Relaxed point defects in Ca3Si2Te6 (P-31c)

Each is one defect in a periodic cell, named by the atoms that it adds and removes. Nearby atoms may have rearranged, and its site needn't be the most stable one. Unless it was free, the lattice is the bulk crystal's, which may come from another functional.

Si in place of one Ca atom (Ca17Si13Te36, charge -1, atomic moments summing to 0.4 μB), loosely relaxed in r2SCAN:
66
Lattice="11.1666 6.447 0 0 12.8941 0 0 0 15.7724" pbc="T T T"
Ca 0.039 8.575 0.138
Ca 11.158 10.726 0.095
Ca 3.659 2.18 0.179
Ca 7.521 8.549 0.16
Si 3.718 6.391 1.223
Si 11.111 6.428 1.186
Si 7.422 12.899 1.233
Te 2.596 8.537 1.941
Te 6.214 10.815 1.942
Te 2.371 12.796 1.914
Te 9.922 17.226 1.945
Te 6.134 6.385 1.952
Te 6.23 14.98 1.986
Te 2.446 4.423 2.079
Te 10.04 8.508 2.068
Te 9.802 12.902 2.104
Ca 3.727 10.74 3.936
Ca 7.438 4.299 3.954
Si 10.714 11.107 4.1
Te 1.103 2.125 5.829
Te 1.314 6.344 5.759
Te 8.566 10.816 5.773
Te 1.247 10.84 5.929
Te 5.012 12.904 5.905
Te 8.611 14.992 5.942
Te 4.985 4.437 5.972
Te 8.781 6.376 5.962
Te 4.942 8.593 5.957
Si 0.034 0.03 6.676
Si 3.708 6.504 6.699
Si 7.409 12.911 6.66
Ca 3.656 2.192 7.725
Ca 0.058 8.544 7.707
Ca 7.463 8.548 7.792
Ca 11.154 10.753 7.824
Ca 3.725 10.763 7.966
Ca 7.441 17.184 8.003
Si 0.013 12.9 9.037
Si 7.436 12.897 9.025
Si 3.75 6.472 9.061
Te 2.522 4.382 9.783
Te 2.493 8.524 9.825
Te 9.962 8.532 9.791
Te 6.304 10.782 9.79
Te 9.846 12.915 9.757
Te 2.406 12.952 9.813
Te 6.171 14.933 9.803
Te 10.044 17.219 9.779
Te 6.142 6.469 9.892
Ca 3.664 2.171 11.835
Ca 0.007 8.553 11.825
Ca 7.477 8.606 11.849
Te 8.758 6.445 13.818
Te 1.177 10.768 13.809
Te 1.189 2.059 13.884
Te 4.872 4.319 13.856
Te 1.309 6.438 13.893
Te 4.989 8.465 13.881
Te 8.639 10.793 13.9
Te 5.044 12.973 13.877
Te 8.71 14.925 13.88
Si 3.721 6.418 14.635
Si 7.446 12.885 14.64
Si 11.154 19.297 14.602
Ca 3.731 10.734 15.666
Ca 7.432 17.164 15.697

Si in place of one Te atom (Ca18Si13Te35, charge +2), relaxed in r2SCAN:
66
Lattice="11.1666 6.447 0 0 12.8941 0 0 0 15.7724" pbc="T T T"
Ca 0.121 8.77 -0.001
Ca 7.529 8.511 0.051
Ca 3.743 15.048 0.084
Si 0.053 12.798 1.133
Si 3.76 6.506 1.151
Si 7.395 13.024 1.467
Te 2.524 4.442 1.878
Te 10.102 8.476 1.924
Te 2.552 8.572 1.93
Te 2.45 12.829 1.909
Te 6.132 6.474 1.964
Te 6.251 10.729 2.009
Te 9.951 17.232 1.967
Te 6.17 15.082 2.097
Si 8.675 11.488 2.766
Ca 0.289 4.107 3.957
Ca 7.435 4.421 3.992
Ca 3.623 10.751 4.004
Te 8.559 11.122 5.462
Te 1.306 6.434 5.904
Te 8.799 6.517 5.911
Te 4.859 8.566 5.925
Te 1.171 10.812 5.944
Te 4.959 12.977 5.889
Te 8.623 15.108 5.925
Te 1.257 2.046 6.007
Te 4.923 4.414 5.953
Si 7.349 13.076 6.615
Si 3.7 6.469 6.717
Si 0.005 12.884 6.734
Ca 7.411 8.62 7.723
Ca 11.16 15.055 7.819
Ca 3.767 2.203 7.877
Ca 0.141 4.302 7.972
Ca 7.441 4.391 7.977
Ca 3.678 10.782 7.972
Si 7.468 12.913 8.985
Si 0.005 0.015 9.091
Si 3.718 6.508 9.085
Te 9.919 8.561 9.727
Te 6.295 10.828 9.724
Te 6.124 6.557 9.82
Te 9.852 12.87 9.76
Te 6.308 14.978 9.825
Te 2.588 4.405 9.895
Te 2.481 8.554 9.86
Te 2.401 12.95 9.859
Te 9.969 17.284 9.855
Ca 7.491 8.657 11.806
Ca 3.816 15.029 11.832
Ca 11.111 14.994 11.795
Te 1.241 10.812 13.664
Te 1.281 2 13.782
Te 4.918 4.367 13.833
Te 8.8 6.443 13.775
Te 4.99 8.514 13.821
Te 1.304 6.5 13.905
Te 5.174 12.941 13.947
Te 8.656 10.832 13.974
Te 8.717 14.941 13.99
Si 0.03 12.842 14.538
Si 3.742 6.46 14.569
Si 7.525 12.899 14.835
Ca 0.114 4.157 15.623
Ca 3.689 10.743 15.584
Ca 7.436 4.329 15.722

Si in place of one Te atom (Ca18Si13Te35, charge +4), relaxed in r2SCAN:
66
Lattice="11.1666 6.447 0 0 12.8941 0 0 0 15.7724" pbc="T T T"
Ca 0.064 8.583 0.012
Ca 7.503 8.627 0.042
Si 0.361 12.168 0.669
Si 3.853 6.481 1.105
Si 7.37 12.86 1.386
Te 2.701 4.36 1.799
Te 6.224 6.501 1.934
Te 2.521 8.471 1.912
Te 2.375 12.875 1.874
Te 10.005 17.165 1.93
Te 5.955 10.745 2.017
Te 6.292 14.98 2.067
Te 9.819 9.372 2.228
Si 8.323 11.265 2.89
Ca 0.755 4.259 4.139
Ca 7.32 4.439 4.061
Ca 3.452 10.681 4.051
Te 8.619 11.152 5.425
Te 4.93 12.97 5.834
Te 8.764 6.562 5.895
Te 4.879 8.583 5.929
Te 8.614 15.143 5.916
Te 4.836 4.427 5.979
Te 1.308 6.556 6.049
Te 1.072 10.797 5.985
Te 1.268 2.002 6.083
Si 7.317 13.108 6.555
Si 11.11 6.43 6.787
Si 3.718 6.523 6.802
Ca 7.402 8.62 7.778
Ca 3.794 15.059 7.913
Ca 11.09 15.102 7.921
Ca 7.428 4.429 7.984
Ca 3.629 10.778 7.964
Ca 0.266 4.288 8.09
Si 7.466 12.897 8.929
Si 11.141 6.469 9.148
Si 3.748 6.538 9.167
Te 6.235 10.866 9.696
Te 9.933 8.595 9.77
Te 9.832 12.818 9.754
Te 6.368 14.979 9.792
Te 6.154 6.565 9.881
Te 2.48 8.579 9.917
Te 2.38 12.919 9.903
Te 2.671 4.406 9.978
Te 9.917 17.319 9.959
Ca 7.454 8.763 11.746
Ca 11.079 14.919 11.764
Ca 3.925 14.978 11.779
Te 1.313 2.079 13.69
Te 8.693 6.518 13.735
Te 4.989 4.346 13.785
Te 1.388 6.499 13.836
Te 4.996 8.539 13.796
Te 1.103 10.852 13.82
Te 8.777 10.803 13.894
Te 5.195 12.809 13.903
Te 8.691 14.89 13.968
Si 11.076 6.602 14.349
Si 3.821 6.445 14.525
Si 7.558 12.801 14.749
Ca 0.239 4.227 15.577
Ca 3.638 10.678 15.577
Ca 7.465 4.315 15.698
Ca 3.861 14.993 15.768

Si in place of one Te atom (Ca18Si13Te35, charge +1, atomic moments summing to 0.3 μB), relaxed in r2SCAN:
66
Lattice="11.1666 6.447 0 0 12.8941 0 0 0 15.7724" pbc="T T T"
Ca 0.089 8.759 0.003
Ca 3.689 2.207 0.062
Ca 7.512 8.559 0.07
Si 7.444 13.108 1.084
Si 3.732 6.491 1.194
Si 0.061 12.847 1.162
Te 2.439 4.457 1.924
Te 2.575 8.608 1.94
Te 2.461 12.865 1.945
Te 9.944 17.261 1.939
Te 6.122 6.458 1.971
Te 10.057 8.483 1.962
Te 6.205 15.081 1.957
Te 6.516 10.863 2.066
Si 8.965 11.918 2.318
Ca 0.072 4.212 4.029
Ca 7.455 4.332 3.98
Ca 3.72 10.753 4.025
Te 4.943 4.377 5.937
Te 1.327 6.422 5.944
Te 8.784 6.438 5.945
Te 5.064 12.885 5.944
Te 8.647 14.965 5.923
Te 1.217 2.052 5.988
Te 4.913 8.531 5.955
Te 1.213 10.809 5.955
Te 8.683 10.807 5.987
Si 3.728 6.441 6.705
Si 0.005 12.873 6.732
Si 7.462 12.887 6.712
Ca 0.009 8.583 7.821
Ca 7.45 8.583 7.826
Ca 3.753 15.045 7.83
Ca 0.012 4.29 7.989
Ca 3.723 10.752 7.984
Ca 7.454 17.19 7.964
Si 3.736 6.463 9.068
Si 0.007 12.894 9.093
Si 7.455 12.905 9.077
Te 2.546 4.382 9.823
Te 6.128 6.455 9.844
Te 2.522 8.522 9.848
Te 9.954 8.515 9.844
Te 6.272 10.815 9.826
Te 9.85 12.9 9.848
Te 6.248 14.974 9.847
Te 9.986 17.252 9.839
Te 2.405 12.915 9.855
Ca 3.702 2.199 11.793
Ca 0.005 8.591 11.799
Ca 7.444 8.597 11.808
Te 1.259 10.855 13.74
Te 1.199 2.099 13.812
Te 4.879 4.402 13.807
Te 8.801 6.463 13.807
Te 8.603 10.832 13.821
Te 5.023 12.978 13.774
Te 1.278 6.504 13.913
Te 4.963 8.527 13.856
Te 8.692 14.995 13.851
Si 7.414 12.932 14.521
Si 3.71 6.473 14.61
Si 0.031 12.898 14.567
Ca 3.765 10.797 15.645
Ca 7.415 4.344 15.679
Ca 11.121 10.702 15.701

Si in place of one Te atom (Ca18Si13Te35, charge +3, atomic moments summing to 0.5 μB), relaxed in r2SCAN:
66
Lattice="11.1666 6.447 0 0 12.8941 0 0 0 15.7724" pbc="T T T"
Ca 0.036 8.58 0.027
Ca 7.507 8.671 0.093
Si 0.362 12.188 0.691
Si 3.842 6.481 1.117
Si 7.491 12.896 1.238
Te 2.646 4.377 1.789
Te 6.214 6.479 1.943
Te 2.538 8.5 1.905
Te 2.384 12.884 1.885
Te 9.992 17.176 1.922
Te 6.042 10.832 1.997
Te 6.322 14.98 1.979
Te 9.788 9.397 2.246
Si 8.4 11.424 2.982
Ca 7.324 4.358 4.04
Ca 3.549 10.696 4.041
Ca 0.687 4.235 4.141
Te 8.687 10.951 5.772
Te 8.77 6.501 5.898
Te 4.912 8.568 5.935
Te 5.021 12.911 5.883
Te 8.629 15.063 5.925
Te 4.851 4.41 5.971
Te 1.322 6.552 6.015
Te 1.12 10.782 5.973
Te 1.275 1.984 6.074
Si 7.409 12.995 6.657
Si 3.726 6.515 6.771
Si 11.125 19.298 6.766
Ca 7.444 8.63 7.782
Ca 3.798 15.038 7.891
Ca 11.108 15.085 7.904
Ca 0.121 4.301 8.004
Ca 7.435 4.387 7.973
Ca 3.669 10.765 7.964
Si 7.456 12.918 9.023
Si 3.736 6.518 9.132
Si 11.15 6.457 9.127
Te 9.953 8.568 9.798
Te 6.237 10.858 9.753
Te 9.84 12.843 9.806
Te 6.331 15.007 9.84
Te 2.594 4.405 9.885
Te 6.14 6.535 9.857
Te 2.495 8.57 9.898
Te 2.385 12.899 9.894
Te 9.932 17.302 9.936
Ca 7.44 8.722 11.747
Ca 3.827 15.042 11.75
Ca 11.106 14.954 11.771
Te 1.27 2.122 13.722
Te 4.958 4.368 13.763
Te 1.363 6.51 13.847
Te 8.684 6.536 13.768
Te 4.997 8.54 13.812
Te 8.715 10.818 13.828
Te 5.103 12.853 13.766
Te 1.11 10.875 13.871
Te 8.693 14.923 13.905
Si 11.065 6.625 14.378
Si 3.798 6.458 14.539
Si 7.474 12.841 14.621
Ca 0.133 4.263 15.599
Ca 3.7 10.724 15.593
Ca 7.447 4.31 15.678
Ca 3.85 15.007 15.755

Te in place of one Ca atom (Ca17Si12Te37, charge -2), relaxed in r2SCAN:
66
Lattice="11.1666 6.447 0 0 12.8941 0 0 0 15.7724" pbc="T T T"
Ca 11.083 14.966 0.038
Ca 3.625 2.172 0.124
Ca 7.463 8.588 0.138
Ca 11.103 10.73 0.083
Si 3.695 6.363 1.113
Si 7.406 12.948 1.122
Si 11.089 6.438 1.163
Te 2.575 8.561 1.681
Te 6.131 10.878 1.847
Te 6.087 6.404 1.919
Te 2.346 12.766 1.892
Te 9.734 12.868 1.941
Te 6.188 15.007 1.924
Te 9.901 17.221 1.884
Te 2.439 4.424 1.996
Te 9.989 8.489 2.017
Ca 3.655 10.554 3.915
Ca 7.458 17.176 3.941
Te 2.25 7.367 5.265
Te 11.148 12.198 5.518
Te 1.026 2.07 5.923
Te 8.468 10.719 5.925
Te 4.922 12.84 5.865
Te 5.022 4.411 5.975
Te 5.419 8.696 5.965
Te 1.207 10.758 5.962
Te 8.406 14.947 6.008
Te 8.786 6.3 6.059
Si 4.112 6.632 6.677
Si 7.29 12.798 6.713
Si 0.055 12.853 6.745
Ca 0.025 8.26 7.49
Ca 3.621 2.128 7.688
Ca 3.75 10.679 7.909
Ca 7.635 8.5 8.021
Ca 11.044 10.561 8.028
Ca 7.432 17.115 8.058
Si 3.822 6.506 9.023
Si 0.036 12.761 9.094
Si 7.336 12.847 9.075
Te 2.57 4.409 9.671
Te 2.438 8.471 9.72
Te 10.078 17.051 9.73
Te 2.444 12.854 9.818
Te 9.75 12.863 9.804
Te 6.09 14.902 9.826
Te 6.222 10.743 9.899
Te 6.159 6.415 9.974
Te 10.05 8.367 10.04
Ca 3.579 2.175 11.783
Ca 11.144 14.935 11.788
Ca 7.45 8.604 11.907
Te 8.608 14.959 13.748
Te 4.861 4.299 13.763
Te 1.288 6.384 13.803
Te 8.706 6.443 13.83
Te 4.94 8.465 13.798
Te 1.1 10.764 13.752
Te 4.971 12.981 13.754
Te 1.14 2.057 13.861
Te 8.595 10.82 13.85
Si 3.704 6.392 14.536
Si 7.364 12.915 14.542
Si 11.111 19.292 14.578
Ca 3.692 10.774 15.552
Ca 7.383 4.27 15.67

Te in place of one Ca atom (Ca17Si12Te37, charge -4), relaxed in r2SCAN:
66
Lattice="11.1666 6.447 0 0 12.8941 0 0 0 15.7724" pbc="T T T"
Ca 3.151 2.461 0.073
Ca 11.091 14.808 0.09
Ca 8.014 8.835 0.283
Te 0.023 3.067 0.485
Si 11.088 6.9 1.092
Si 3.778 6.497 1.236
Si 7.379 13.105 1.214
Te 10.011 17.182 1.623
Te 6.221 6.68 1.83
Te 2.509 8.59 1.909
Te 6.195 10.95 1.875
Te 2.332 12.915 1.9
Te 6.06 15.15 1.907
Te 9.648 13.094 2.237
Te 2.923 4.542 2.47
Te 9.454 7.623 2.923
Ca 10.975 10.447 3.373
Ca 7.749 4.616 3.673
Ca 3.696 10.793 3.789
Te 1.151 2.095 5.876
Te 1.347 6.343 5.896
Te 4.88 8.554 5.905
Te 1.232 10.823 5.889
Te 8.699 10.804 5.88
Te 5.066 12.834 5.889
Te 5.145 4.458 5.979
Te 8.551 15.04 5.983
Te 8.766 6.257 6.245
Si 7.475 12.868 6.633
Si 3.738 6.431 6.659
Si 0.053 12.888 6.72
Ca 3.763 2.192 7.659
Ca 0.017 8.553 7.709
Ca 7.441 8.589 7.768
Ca 0.013 4.268 7.886
Ca 3.718 10.725 7.902
Ca 7.462 17.143 8.158
Si 3.739 6.466 9.017
Si 7.465 12.851 8.992
Si 0.078 12.899 9.069
Te 2.592 4.341 9.741
Te 2.509 12.97 9.69
Te 2.46 8.499 9.774
Te 9.937 8.491 9.78
Te 6.289 10.767 9.757
Te 9.859 12.901 9.757
Te 6.196 14.866 9.796
Te 10.137 17.209 9.836
Te 6.108 6.537 9.87
Ca 3.791 15.061 11.841
Ca 0.026 8.477 11.927
Ca 7.439 8.692 11.964
Te 1.196 1.73 13.199
Te 8.559 10.987 13.735
Te 4.834 4.404 13.848
Te 1.302 6.355 13.837
Te 8.719 6.539 13.843
Te 8.595 15.021 13.753
Te 1.085 10.637 13.886
Te 5.03 8.54 13.968
Te 4.915 13.126 13.97
Si 0.002 12.86 14.508
Si 3.665 6.501 14.632
Si 7.362 12.986 14.605
Ca 7.411 4.345 15.66
Ca 3.662 10.804 15.656

Te in place of one Ca atom (Ca17Si12Te37, charge -1, atomic moments summing to 0.6 μB), relaxed in r2SCAN:
66
Lattice="11.1666 6.447 0 0 12.8941 0 0 0 15.7724" pbc="T T T"
Ca 11.095 14.965 0.03
Ca 3.632 2.173 0.111
Ca 7.467 8.579 0.127
Ca 11.106 10.716 0.082
Si 3.698 6.358 1.124
Si 7.403 12.946 1.111
Si 11.086 6.441 1.158
Te 2.574 8.551 1.716
Te 6.146 10.872 1.844
Te 6.095 6.4 1.916
Te 2.346 12.788 1.88
Te 9.735 12.869 1.91
Te 6.185 14.999 1.924
Te 9.92 17.213 1.881
Te 2.442 4.413 2.003
Te 9.982 8.484 2.019
Ca 3.671 10.637 3.857
Ca 7.475 17.17 3.889
Te 2.158 7.314 5.312
Te 11.056 12.144 5.473
Te 1.061 2.109 5.901
Te 5.015 4.412 5.941
Te 8.389 10.64 5.899
Te 1.211 10.82 5.944
Te 4.943 12.883 5.859
Te 8.543 14.839 5.947
Te 8.765 6.335 6.025
Te 5.334 8.68 5.956
Si 4.079 6.605 6.717
Si 7.298 12.755 6.713
Si 0.02 12.899 6.73
Ca 0.061 8.403 7.644
Ca 3.645 2.148 7.713
Ca 3.755 10.722 7.917
Ca 7.57 8.472 8.038
Ca 7.462 17.106 8.014
Ca 11.017 10.53 8.064
Si 3.816 6.489 9.06
Si 0.038 12.799 9.085
Si 7.358 12.838 9.073
Te 2.545 4.405 9.684
Te 10.075 17.095 9.745
Te 2.491 8.493 9.767
Te 2.44 12.878 9.816
Te 9.782 12.873 9.781
Te 6.13 14.907 9.808
Te 6.227 10.752 9.904
Te 6.159 6.369 9.978
Te 10.016 8.371 10.037
Ca 3.599 2.173 11.811
Ca 11.156 14.946 11.824
Ca 7.431 8.594 11.93
Te 4.973 12.963 13.75
Te 8.606 14.952 13.743
Te 4.871 4.303 13.768
Te 1.29 6.373 13.807
Te 8.714 6.43 13.819
Te 4.929 8.462 13.808
Te 1.114 10.765 13.76
Te 8.604 10.813 13.842
Te 1.141 2.056 13.853
Si 3.701 6.387 14.546
Si 7.366 12.904 14.532
Si 11.116 19.293 14.573
Ca 3.694 10.768 15.564
Ca 7.395 17.156 15.666

Te in place of one Ca atom (Ca17Si12Te37, charge -3, atomic moments summing to 0.6 μB), relaxed in r2SCAN:
66
Lattice="11.1666 6.447 0 0 12.8941 0 0 0 15.7724" pbc="T T T"
Ca 3.249 2.399 0.108
Ca 11.118 14.879 0.088
Ca 7.88 8.804 0.197
Te 11.044 9.431 0.519
Si 11.073 6.72 1.138
Si 3.81 6.497 1.242
Si 7.393 13.06 1.183
Te 9.977 17.215 1.738
Te 6.249 6.643 1.879
Te 2.534 8.583 1.919
Te 6.209 10.928 1.88
Te 2.328 12.89 1.915
Te 6.045 15.087 1.88
Te 9.664 13.134 2.191
Te 2.922 4.513 2.408
Te 9.557 7.886 2.869
Ca 11.095 10.629 3.439
Ca 7.545 4.376 3.742
Ca 3.714 10.78 3.82
Te 1.172 2.102 5.878
Te 1.338 6.36 5.876
Te 4.877 8.557 5.902
Te 1.25 10.834 5.899
Te 8.719 10.826 5.856
Te 5.066 12.838 5.893
Te 5.094 4.434 5.982
Te 8.567 15.027 5.963
Te 8.773 6.276 6.1
Si 7.473 12.868 6.635
Si 3.727 6.44 6.652
Si 0.044 12.897 6.69
Ca 3.755 2.168 7.695
Ca 0.023 8.566 7.71
Ca 7.457 8.593 7.729
Ca 0.017 4.273 7.885
Ca 3.719 10.74 7.928
Ca 7.47 17.163 8.094
Si 3.74 6.465 9.013
Si 0.052 12.9 9.047
Si 7.468 12.868 8.995
Te 2.589 4.346 9.746
Te 6.297 10.774 9.745
Te 2.465 12.966 9.748
Te 6.12 6.537 9.831
Te 2.468 8.498 9.779
Te 9.928 8.495 9.772
Te 9.865 12.911 9.752
Te 6.206 14.894 9.792
Te 10.11 17.214 9.815
Ca 3.778 15.073 11.84
Ca 0.029 8.468 11.917
Ca 7.435 8.681 11.921
Te 1.174 1.882 13.394
Te 8.561 10.974 13.693
Te 8.727 6.517 13.823
Te 1.115 10.686 13.85
Te 8.613 15.022 13.783
Te 4.841 4.388 13.861
Te 1.303 6.363 13.895
Te 5.046 8.527 13.97
Te 4.925 13.112 13.954
Si 11.158 19.309 14.524
Si 3.683 6.49 14.641
Si 7.375 12.967 14.579
Ca 7.402 4.346 15.669
Ca 3.684 10.794 15.657

Te in place of one Si atom (Ca18Si11Te37, charge +2), loosely relaxed in r2SCAN:
66
Lattice="11.1666 6.447 0 0 12.8941 0 0 0 15.7724" pbc="T T T"
Ca 7.331 8.705 0.082
Ca 11.104 14.951 0.086
Ca 3.905 15.092 0.099
Si 3.708 6.452 1.123
Si 7.542 12.964 1.076
Te 0.084 12.843 1.45
Te 2.516 4.372 1.899
Te 6.109 6.443 1.873
Te 2.54 8.544 1.883
Te 5.938 11.181 1.916
Te 3.058 12.64 1.945
Te 9.869 12.705 1.934
Te 6.707 15.19 1.887
Te 9.461 17.009 1.901
Te 9.895 8.737 2.017
Ca 0.137 4.337 4.071
Ca 7.302 4.456 4.14
Ca 3.683 10.521 4.15
Te 1.223 2.038 5.938
Te 1.141 10.789 5.946
Te 8.685 10.835 5.931
Te 5.038 12.825 5.948
Te 8.585 14.993 5.944
Te 4.852 4.338 5.992
Te 1.32 6.496 5.966
Te 8.776 6.488 5.956
Te 4.958 8.455 6.01
Si -0.001 12.885 6.732
Si 7.438 12.885 6.714
Si 3.698 6.423 6.767
Ca 3.725 14.984 7.849
Ca 11.098 15.044 7.848
Ca 7.477 8.633 7.852
Ca 0.023 4.302 7.981
Ca 7.419 4.307 7.99
Ca 3.712 10.71 7.998
Si 3.717 6.446 9.121
Si 11.16 6.446 9.094
Si 7.445 12.897 9.078
Te 6.246 14.968 9.85
Te 2.537 4.35 9.854
Te 6.124 6.475 9.858
Te 2.489 8.512 9.862
Te 10.001 8.534 9.866
Te 6.237 10.832 9.854
Te 2.382 12.85 9.879
Te 9.836 12.873 9.856
Te 9.936 17.286 9.87
Ca 7.457 8.646 11.739
Ca 3.728 15.005 11.748
Ca 11.12 15.028 11.743
Te 4.812 4.352 13.714
Te 4.982 8.444 13.733
Te 8.673 14.964 13.747
Te 1.295 6.519 13.773
Te 8.605 10.793 13.81
Te 5.059 12.947 13.793
Te 1.335 2.019 13.918
Te 8.808 6.647 13.862
Te 1.04 10.773 13.858
Si 0.014 0.021 14.527
Si 3.685 6.438 14.536
Si 7.462 12.909 14.489
Ca 7.368 4.417 15.41
Ca 3.691 10.637 15.446
Ca 0.047 4.307 15.605

Te in place of one Si atom (Ca18Si11Te37, charge -2), relaxed in r2SCAN:
66
Lattice="11.1666 6.447 0 0 12.8941 0 0 0 15.7724" pbc="T T T"
Ca 7.514 8.521 0.019
Ca 0.014 8.646 0.023
Si 7.441 12.877 1.116
Si 3.733 6.475 1.168
Te 9.849 12.872 1.838
Te 2.518 4.405 1.932
Te 6.13 6.415 1.947
Te 6.269 10.782 1.85
Te 6.204 14.937 1.858
Te 2.532 8.549 1.967
Te 9.787 8.899 2.125
Te 9.684 16.777 2.118
Te 2.899 13.016 2.176
Te 0.025 12.861 2.411
Ca 3.86 10.725 3.927
Ca 11.162 10.889 3.928
Ca 7.323 17.074 3.923
Te 8.751 6.37 5.945
Te 1.273 10.843 5.945
Te 1.135 2.127 5.965
Te 4.909 4.361 5.982
Te 1.326 6.459 5.984
Te 4.925 8.52 5.984
Te 8.659 10.836 5.967
Te 5.069 12.879 5.976
Te 8.613 14.955 5.98
Si 3.723 6.445 6.731
Si 11.161 19.337 6.684
Si 7.448 12.881 6.777
Ca 3.685 2.134 7.823
Ca 0.007 8.639 7.814
Ca 7.482 8.566 7.818
Ca 3.739 10.761 7.988
Ca 11.137 10.759 7.993
Ca 7.439 17.167 7.985
Si 0.001 0.008 9.054
Si 3.72 6.458 9.082
Si 7.446 12.897 9.126
Te 2.526 4.378 9.832
Te 6.117 6.447 9.844
Te 2.512 8.527 9.837
Te 9.941 8.507 9.842
Te 6.292 10.778 9.845
Te 2.394 12.921 9.841
Te 9.993 17.258 9.823
Te 9.853 12.953 9.854
Te 6.193 14.957 9.852
Ca 3.684 2.197 11.874
Ca 7.42 8.522 11.893
Ca 0.047 8.628 11.886
Te 1.246 2.124 13.72
Te 8.718 6.438 13.733
Te 4.95 4.401 13.807
Te 1.327 6.446 13.82
Te 1.19 10.772 13.76
Te 8.641 10.79 13.76
Te 5.035 12.902 13.764
Te 8.645 14.941 13.768
Te 4.907 8.558 13.859
Si 7.436 12.867 14.528
Si 3.725 6.462 14.577
Si 11.158 6.462 14.851
Ca 0.013 4.227 15.654
Ca 3.637 10.826 15.701
Ca 7.502 17.2 15.675
Ca 3.661 2.167 15.759

Te in place of one Si atom (Ca18Si11Te37, charge -4), loosely relaxed in r2SCAN:
66
Lattice="11.1666 6.447 0 0 12.8941 0 0 0 15.7724" pbc="T T T"
Ca 0.011 8.637 0.068
Ca 7.541 8.567 0.066
Ca 3.437 11.082 0.089
Si 7.497 12.857 1.108
Si 3.7 6.478 1.175
Te 10.035 8.523 1.784
Te 6.45 15.064 1.785
Te 9.623 17.018 1.8
Te 6.126 6.388 1.862
Te 2.56 8.577 1.943
Te 6.272 10.801 1.868
Te 9.89 12.834 1.868
Te 2.515 4.414 1.957
Te 1.178 11.984 2.191
Te 3.546 13.517 2.372
Ca 11.008 10.565 3.719
Ca 3.693 10.868 3.806
Ca 7.447 17.172 3.812
Te 1.255 6.352 5.924
Te 1.082 2.088 5.98
Te 4.93 4.385 5.952
Te 8.723 6.36 5.969
Te 4.802 8.555 5.968
Te 1.234 10.826 6.049
Te 8.621 10.827 5.972
Te 5.045 12.848 6.037
Te 8.566 14.976 5.989
Si 3.649 6.432 6.681
Si 11.118 6.421 6.742
Si 7.426 12.882 6.788
Ca 3.664 2.151 7.793
Ca 7.388 8.569 7.791
Ca 11.144 15.02 7.804
Ca 11.078 10.731 7.983
Ca 3.688 10.767 8.026
Ca 7.399 17.162 8.006
Si 3.666 6.441 9.037
Si 11.094 6.455 9.096
Si 7.426 12.907 9.139
Te 2.488 4.35 9.795
Te 6.054 6.47 9.814
Te 2.462 8.5 9.824
Te 9.838 8.503 9.84
Te 6.259 10.786 9.837
Te 2.333 12.964 9.844
Te 9.969 17.219 9.829
Te 9.83 12.948 9.875
Te 6.127 14.943 9.864
Ca 3.536 2.19 11.971
Ca 7.262 8.546 11.979
Ca 0.084 8.668 11.974
Te 4.916 4.518 13.646
Te 8.707 6.578 13.695
Te 8.64 10.793 13.728
Te 8.653 14.93 13.724
Te 1.293 6.414 13.81
Te 5.038 12.962 13.811
Te 1.057 10.781 13.863
Te 1.328 1.899 14.048
Te 4.81 8.694 13.96
Si 7.458 12.868 14.514
Si 3.688 6.532 14.582
Si 10.993 6.385 15.42
Ca 7.489 4.413 15.452
Ca 0.016 4.168 15.656
Ca 3.83 2.359 15.762

Te in place of one Si atom (Ca18Si11Te37, charge +1, atomic moments summing to 0.6 μB), relaxed in r2SCAN:
66
Lattice="11.1666 6.447 0 0 12.8941 0 0 0 15.7724" pbc="T T T"
Ca 3.8 2.208 0.009
Ca 0.007 8.519 0.033
Ca 7.368 8.618 0.009
Si 3.721 6.46 1.131
Si 7.45 12.899 1.148
Te 0.029 12.906 1.484
Te 2.508 4.389 1.898
Te 6.12 6.419 1.895
Te 2.547 8.545 1.916
Te 6.272 10.814 1.946
Te 9.838 12.885 1.941
Te 6.233 14.951 1.947
Te 9.775 8.835 2.018
Te 2.816 12.947 2.042
Te 9.755 16.923 1.999
Ca 7.315 4.281 3.99
Ca 0.078 4.404 4
Ca 3.797 10.641 4.009
Te 1.172 2.087 5.923
Te 8.768 6.417 5.902
Te 1.224 10.832 5.909
Te 8.689 10.842 5.932
Te 5.052 12.849 5.938
Te 8.598 14.99 5.941
Te 4.882 4.356 5.966
Te 1.328 6.478 5.969
Te 4.936 8.491 5.973
Si 3.715 6.437 6.747
Si 7.448 12.888 6.711
Si 11.161 19.334 6.69
Ca 7.482 8.604 7.797
Ca 3.709 15.007 7.812
Ca 11.139 15.076 7.806
Ca 0.011 4.315 7.974
Ca 7.421 4.303 7.965
Ca 3.724 10.728 7.969
Si 3.72 6.456 9.105
Si 11.162 6.459 9.059
Si 7.447 12.901 9.071
Te 2.546 4.353 9.838
Te 6.127 6.482 9.84
Te 2.488 8.521 9.846
Te 9.97 8.528 9.846
Te 6.264 10.81 9.818
Te 2.385 12.884 9.849
Te 9.844 12.922 9.835
Te 6.227 14.964 9.832
Te 9.959 17.284 9.835
Ca 7.44 8.625 11.785
Ca 3.736 15.02 11.781
Ca 11.132 15.055 11.788
Te 4.904 4.384 13.74
Te 1.32 6.464 13.759
Te 4.915 8.525 13.767
Te 8.632 10.807 13.785
Te 5.051 12.908 13.791
Te 8.654 14.957 13.796
Te 1.23 2.059 13.879
Te 8.78 6.472 13.881
Te 1.19 10.807 13.888
Si 3.711 6.451 14.538
Si 0.009 12.893 14.522
Si 7.447 12.886 14.553
Ca 3.787 10.743 15.69
Ca 11.159 10.803 15.667
Ca 7.388 17.147 15.667
